Relaxed structures from a DFT study of these cases:
- the reaction Zr* + F* + H(Me2amd)(g) → Zr(Me2amd)* + HF(g) (Me2amd = N,N'-dimethylacetamidinate) at a top Zr atom (originally bonded to already come out onto the surface, 6.4 Å from its site, and has 6 F) on fluorinated monoclinic ZrO2(-111), with 18.0 F per nm²
- the reaction Zr(Me2amd)* + 3 F* → Zr vacancy + ZrF3(Me2amd)(g) (Me2amd = N,N'-dimethylacetamidinate) at a top Zr atom (originally bonded to already come out onto the surface, 6.4 Å from its site, and has 6 F) on fluorinated monoclinic ZrO2(-111), with 18.0 F per nm²
- the reaction Zr* + 4 F* → Zr vacancy + ZrF4(g) at a top Zr atom (originally bonded to already come out onto the surface, 6.4 Å from its site, and has 6 F) on fluorinated monoclinic ZrO2(-111), with 18.0 F per nm²
- the reaction Zr* + 4 F* + H(Me2amd)(g) → Zr vacancy + ZrF3(Me2amd)(g) + HF(g) (Me2amd = N,N'-dimethylacetamidinate) at a top Zr atom (originally bonded to already come out onto the surface, 6.4 Å from its site, and has 6 F) on fluorinated monoclinic ZrO2(-111), with 18.0 F per nm²
- a top Zr atom (originally bonded to already come out onto the surface, 6.4 Å from its site, and has 6 F) carrying 1 Me2amd (the surface has 1 F fewer; Me2amd = N,N'-dimethylacetamidinate) on fluorinated monoclinic ZrO2(-111), with 18.0 F per nm²

They can include metastable forms and reference structures, such as a clean host or a free molecule. Learned potentials proposed many of the starting structures, and made any amorphous part.

A slab (C4F47H9N2O48Zr36), relaxed in r2SCAN+rVV10 with the first 48 atoms held:
146
Lattice="11.9703 0 0 -4.9808 11.1149 0 0 0 30" pbc="T T F"
F 9.416 1.998 6.005
F 3.769 5.708 6.004
F -1.879 9.416 6
F 6.556 1.361 6.582
F 0.907 5.067 6.582
F 7.224 8.771 6.582
F 2.499 2.951 6.812
F 8.819 6.657 6.812
F 3.168 10.36 6.813
F -0.054 2.424 6.918
F 6.268 6.127 6.92
F 0.618 9.832 6.919
F 1.662 0.015 7.116
F 7.983 3.722 7.116
F 2.332 7.427 7.116
F 10.669 0.321 7.457
F 5.018 4.027 7.457
F -0.633 7.733 7.457
Zr 9.733 2.516 7.792
Zr 4.082 6.221 7.793
Zr -1.568 9.925 7.79
O 4.276 0.652 7.855
O -1.375 4.358 7.854
O 4.945 8.062 7.856
Zr 6.382 0.217 8.083
Zr 0.73 3.923 8.081
Zr 7.05 7.628 8.082
Zr 3.832 2.529 8.253
Zr -1.818 6.235 8.253
Zr 4.502 9.94 8.254
F 8.421 0.907 8.529
F 2.77 4.612 8.528
F -2.88 8.319 8.529
Zr 0.496 0.382 8.725
Zr 6.815 4.087 8.724
Zr 1.165 7.793 8.724
F 1.828 2.098 8.913
F 8.149 5.802 8.914
F 2.499 9.507 8.915
O 5.924 2.207 8.965
O 0.273 5.912 8.964
O 6.593 9.617 8.966
O -0.662 2.122 9.224
O 5.658 5.827 9.225
O 0.008 9.533 9.225
O 8.57 3.279 9.473
O 2.92 6.984 9.473
O -2.73 10.69 9.473
O 3.844 2.948 10.213
O -1.807 6.66 10.199
O 4.526 10.396 10.194
O 1.011 3.929 10.538
O 7.338 7.629 10.544
O 6.659 0.248 10.556
O 0.232 0.311 10.816
O 6.554 4.003 10.826
O 0.893 7.707 10.84
Zr 6.203 9.431 11.137
Zr 5.542 2.042 11.171
Zr -0.091 5.735 11.159
O 4.244 0.454 11.337
Zr -0.258 2.359 11.279
O -1.396 4.157 11.324
O 4.915 7.865 11.26
Zr 0.405 9.771 11.349
Zr 6.039 6.071 11.36
Zr 8.618 3.551 11.483
Zr 2.961 7.243 11.535
Zr -2.685 10.975 11.52
O 9.752 1.755 11.604
O 4.089 5.428 11.591
O -1.577 9.159 11.604
Zr 8.451 0.162 11.774
Zr 2.81 3.851 11.823
Zr -2.855 7.562 11.77
O 2.477 9.31 12.043
O 1.763 1.887 12.101
O 8.096 5.569 12.108
O -3.984 9.413 12.32
O 7.36 2.009 12.375
O 1.679 5.672 12.352
O 4.508 2.882 12.724
O -1.181 6.623 12.675
O 5.188 10.324 12.689
F -0.229 2.704 13.358
O 6.058 6.466 13.418
O 0.5 10.096 13.4
O 3.329 7.469 13.622
F 8.927 3.733 13.666
O -2.348 11.102 13.807
O 8.101 0.032 13.889
O -3.277 7.451 13.921
O 2.443 3.745 13.956
F 0.799 7.577 14.09
Zr 7.677 5.503 14.212
Zr 2.23 9.21 14.176
Zr 1.451 1.812 14.277
O 6.529 3.827 14.345
O 0.209 0.165 14.364
F 0.006 5.212 14.492
Zr -3.564 9.47 14.506
Zr 7.747 2.075 14.636
F 5.695 1.359 14.662
Zr 2.001 5.74 14.702
Zr -1.237 6.973 14.715
F 6.326 8.835 14.71
Zr 5.245 10.954 14.686
Zr 4.551 3.453 14.783
O -1.553 8.981 14.962
O 9.735 1.705 15.054
O 4.095 5.38 15.057
Zr -0.624 10.796 15.066
Zr 4.887 7.224 15.169
F 3.328 1.739 15.337
F 4.037 9.305 15.333
F 9.407 5.583 15.443
F 6.76 6.318 15.832
F 1.145 9.833 15.799
F 0.711 2.435 15.914
F 2.583 7.421 15.853
F 7.667 0.938 16.329
F 8.218 3.312 16.28
F 1.82 4.898 16.396
F -0.251 6.95 16.379
F -3.793 9.65 16.397
F 5.114 3.121 16.585
F 5.329 11.035 16.769
F -0.997 10.905 16.921
F 4.963 7.549 17.032
Zr 9.522 1.875 17.332
H 8.897 5.281 17.955
H 1.531 1.455 18.132
N 10.252 3.722 18.126
H -1.389 5.808 18.102
H 0.448 0.063 18.205
N -0.528 1.886 18.329
C -2.123 5.074 18.443
C 0.627 1.059 18.603
C -0.576 3.19 18.579
H 0.859 4.736 18.555
F 8.469 1.359 18.811
C 0.48 3.987 19.254
H -2.268 5.199 19.521
H 1.306 3.366 19.59
H 0.804 0.967 19.678
H 0.056 4.52 20.107

A slab (C4F47H9N2O48Zr36), relaxed in r2SCAN+rVV10 with the first 48 atoms held:
146
Lattice="11.9703 0 0 -4.9808 11.1149 0 0 0 30" pbc="T T F"
F 9.416 1.998 6.005
F 3.769 5.708 6.004
F -1.879 9.416 6
F 6.556 1.361 6.582
F 0.907 5.067 6.582
F 7.224 8.771 6.582
F 2.499 2.951 6.812
F 8.819 6.657 6.812
F 3.168 10.36 6.813
F -0.054 2.424 6.918
F 6.268 6.127 6.92
F 0.618 9.832 6.919
F 1.662 0.015 7.116
F 7.983 3.722 7.116
F 2.332 7.427 7.116
F 10.669 0.321 7.457
F 5.018 4.027 7.457
F -0.633 7.733 7.457
Zr 9.733 2.516 7.792
Zr 4.082 6.221 7.793
Zr -1.568 9.925 7.79
O 4.276 0.652 7.855
O -1.375 4.358 7.854
O 4.945 8.062 7.856
Zr 6.382 0.217 8.083
Zr 0.73 3.923 8.081
Zr 7.05 7.628 8.082
Zr 3.832 2.529 8.253
Zr -1.818 6.235 8.253
Zr 4.502 9.94 8.254
F 8.421 0.907 8.529
F 2.77 4.612 8.528
F -2.88 8.319 8.529
Zr 0.496 0.382 8.725
Zr 6.815 4.087 8.724
Zr 1.165 7.793 8.724
F 1.828 2.098 8.913
F 8.149 5.802 8.914
F 2.499 9.507 8.915
O 5.924 2.207 8.965
O 0.273 5.912 8.964
O 6.593 9.617 8.966
O -0.662 2.122 9.224
O 5.658 5.827 9.225
O 0.008 9.533 9.225
O 8.57 3.279 9.473
O 2.92 6.984 9.473
O -2.73 10.69 9.473
O 3.83 2.95 10.209
O -1.811 6.648 10.203
O 4.528 10.388 10.199
O 6.652 0.237 10.501
O 0.984 3.903 10.507
O 7.339 7.65 10.532
O 0.228 0.297 10.832
O 6.549 4 10.833
O 0.887 7.717 10.836
Zr 5.55 2.02 11.093
Zr -0.086 5.721 11.133
Zr 6.217 9.423 11.136
O 4.251 0.472 11.326
Zr -0.275 2.342 11.296
Zr 6.027 6.063 11.334
O 4.929 7.861 11.28
Zr 0.383 9.772 11.349
O -1.385 4.143 11.385
O 4.071 5.422 11.547
Zr 2.952 7.222 11.541
Zr -2.684 10.979 11.539
O 9.725 1.741 11.612
Zr 8.612 3.564 11.558
O -1.58 9.151 11.577
Zr 8.436 0.156 11.753
Zr 2.741 3.883 11.803
Zr -2.868 7.564 11.767
O 2.453 9.329 12.031
O 1.766 1.9 12.107
O 8.082 5.617 12.072
O 1.675 5.664 12.245
O 7.28 1.954 12.33
O -3.971 9.39 12.366
O 4.54 2.99 12.694
O -1.159 6.635 12.681
O 5.165 10.324 12.684
F -0.256 2.501 13.399
O 5.974 6.263 13.423
O 0.46 10.082 13.426
O 3.411 7.527 13.608
O 8.724 3.702 13.686
O -2.261 11.088 13.679
O 8.117 0.05 13.941
O -3.248 7.403 13.915
O 2.387 3.721 13.973
F 0.887 7.488 14.104
Zr 2.209 9.197 14.127
Zr 7.723 5.452 14.198
Zr 1.48 1.69 14.319
F 0.013 5.04 14.336
O 0.222 0.044 14.356
Zr 7.746 2.108 14.532
F 6.242 8.751 14.462
F 5.637 1.364 14.61
Zr 4.528 3.386 14.6
Zr -3.523 9.437 14.562
Zr -1.179 6.881 14.662
Zr 5.262 10.798 14.671
O 6.477 3.789 14.764
F 9.807 1.632 15.004
O -1.481 8.845 15.049
Zr 1.86 5.526 15.129
Zr 4.858 7.108 15.08
O 4.041 5.246 15.184
Zr -0.663 10.731 15.178
F 3.95 9.268 15.344
F 3.388 1.852 15.417
F 9.442 5.582 15.508
F 6.709 6.249 15.798
F 1.15 9.69 15.797
F 0.695 2.316 15.926
F 2.737 7.209 15.972
F -2.707 10.829 16.002
F 0.153 6.536 16.203
F 7.878 8.72 16.347
F 7.606 1.802 16.409
F 5.777 10.412 16.586
F 1.89 4.524 16.707
F 5.221 7.852 16.908
F 4.662 0.212 16.958
H 11 1.499 18.116
Zr 6.682 9.049 18.22
H 0.645 2.105 18.46
H -1.317 8.968 18.505
N 0.373 0.016 18.661
H 2.824 1.309 18.693
F 7.168 7.236 18.663
C -0.106 1.372 18.767
H -2.294 7.632 19.146
N -3.309 9.421 19.064
C -3.409 10.751 19.073
C -2.079 8.695 19.248
F 5.241 9.243 19.446
C 2.651 0.579 19.485
H 3.585 0.064 19.693
H -0.424 1.606 19.79
H -1.648 8.853 20.242
H 2.337 1.131 20.374

A slab (C4F47H9N2O48Zr36), relaxed in r2SCAN+rVV10 with the first 48 atoms held:
146
Lattice="11.9703 0 0 -4.9808 11.1149 0 0 0 30" pbc="T T F"
F 9.416 1.998 6.005
F 3.769 5.708 6.004
F -1.879 9.416 6
F 6.556 1.361 6.582
F 0.907 5.067 6.582
F 7.224 8.771 6.582
F 2.499 2.951 6.812
F 8.819 6.657 6.812
F 3.168 10.36 6.813
F -0.054 2.424 6.918
F 6.268 6.127 6.92
F 0.618 9.832 6.919
F 1.662 0.015 7.116
F 7.983 3.722 7.116
F 2.332 7.427 7.116
F 10.669 0.321 7.457
F 5.018 4.027 7.457
F -0.633 7.733 7.457
Zr 9.733 2.516 7.792
Zr 4.082 6.221 7.793
Zr -1.568 9.925 7.79
O 4.276 0.652 7.855
O -1.375 4.358 7.854
O 4.945 8.062 7.856
Zr 6.382 0.217 8.083
Zr 0.73 3.923 8.081
Zr 7.05 7.628 8.082
Zr 3.832 2.529 8.253
Zr -1.818 6.235 8.253
Zr 4.502 9.94 8.254
F 8.421 0.907 8.529
F 2.77 4.612 8.528
F -2.88 8.319 8.529
Zr 0.496 0.382 8.725
Zr 6.815 4.087 8.724
Zr 1.165 7.793 8.724
F 1.828 2.098 8.913
F 8.149 5.802 8.914
F 2.499 9.507 8.915
O 5.924 2.207 8.965
O 0.273 5.912 8.964
O 6.593 9.617 8.966
O -0.662 2.122 9.224
O 5.658 5.827 9.225
O 0.008 9.533 9.225
O 8.57 3.279 9.473
O 2.92 6.984 9.473
O -2.73 10.69 9.473
O 3.828 2.942 10.206
O -1.818 6.654 10.201
O 4.528 10.383 10.208
O 6.655 0.234 10.505
O 0.975 3.877 10.502
O 7.35 7.655 10.544
O 0.239 0.301 10.833
O 6.553 3.996 10.831
O 0.877 7.73 10.83
Zr 5.557 2.013 11.087
Zr -0.088 5.716 11.121
Zr 6.219 9.424 11.142
O 4.242 0.472 11.322
Zr -0.293 2.343 11.285
Zr 6.027 6.061 11.337
O 4.943 7.861 11.278
O -1.394 4.136 11.378
Zr 0.387 9.774 11.355
O 4.08 5.426 11.533
Zr 2.945 7.229 11.54
Zr -2.68 10.961 11.54
O 9.717 1.737 11.6
Zr 8.606 3.559 11.561
O -1.583 9.149 11.596
Zr 8.437 0.146 11.771
Zr 2.757 3.908 11.791
Zr -2.874 7.562 11.781
O 2.443 9.332 12.035
O 8.068 5.618 12.088
O 1.754 1.893 12.153
O 1.685 5.673 12.15
O 7.286 1.944 12.341
O -3.981 9.402 12.402
O 4.571 2.991 12.666
O -1.186 6.594 12.671
O 5.2 10.342 12.705
F -0.286 2.486 13.408
O 5.924 6.178 13.443
O 0.468 10.146 13.425
O 3.466 7.575 13.576
O 8.746 3.694 13.69
O -2.292 11.1 13.701
O 2.459 3.732 13.929
O -3.25 7.403 13.926
O 8.133 0.032 13.959
F 0.807 7.589 14.024
Zr 2.186 9.159 14.137
Zr 1.473 1.718 14.247
Zr 7.732 5.449 14.211
F 0.105 5.066 14.3
O 0.225 0.1 14.518
Zr 7.781 2.096 14.543
F 6.223 8.739 14.51
F 5.651 1.373 14.627
Zr 4.576 3.342 14.577
Zr -1.126 6.869 14.638
Zr -3.525 9.429 14.61
Zr 5.236 10.728 14.71
O 6.51 3.773 14.777
F 9.831 1.587 15.038
O -1.478 8.831 15.034
Zr 4.768 6.994 15.075
Zr -0.656 10.725 15.179
F 3.363 1.841 15.391
O 4.004 5.117 15.356
F 3.874 9.236 15.402
Zr 1.796 5.123 15.535
F -2.488 5.571 15.489
F 0.939 2.991 15.747
F 6.703 6.248 15.788
F 2.6 7.042 15.847
F 1.118 9.652 15.81
F -2.648 10.766 16.058
F 0.146 6.391 16.245
F 7.627 1.8 16.421
F 7.89 8.685 16.399
F 5.738 10.334 16.637
F 4.714 0.275 16.931
F 5.104 7.758 16.892
F 2.055 4.611 17.32
H -0.237 1.346 17.506
H 1.494 1.527 17.823
C 0.547 1.171 18.242
Zr 6.602 8.896 18.229
F 6.989 7.032 18.559
N -4.394 10.887 18.575
H 3.378 0.289 18.917
H 0.315 1.796 19.113
C -3.413 10.369 19.3
F 5.11 9.19 19.366
N -3.615 9.068 19.505
H -1.673 8.247 19.695
C 2.751 0.027 19.774
H -3.032 7.174 20.06
H 2.433 0.961 20.238
C -2.667 8.195 20.153
H -1.63 10.573 20.479
H -2.564 8.424 21.219
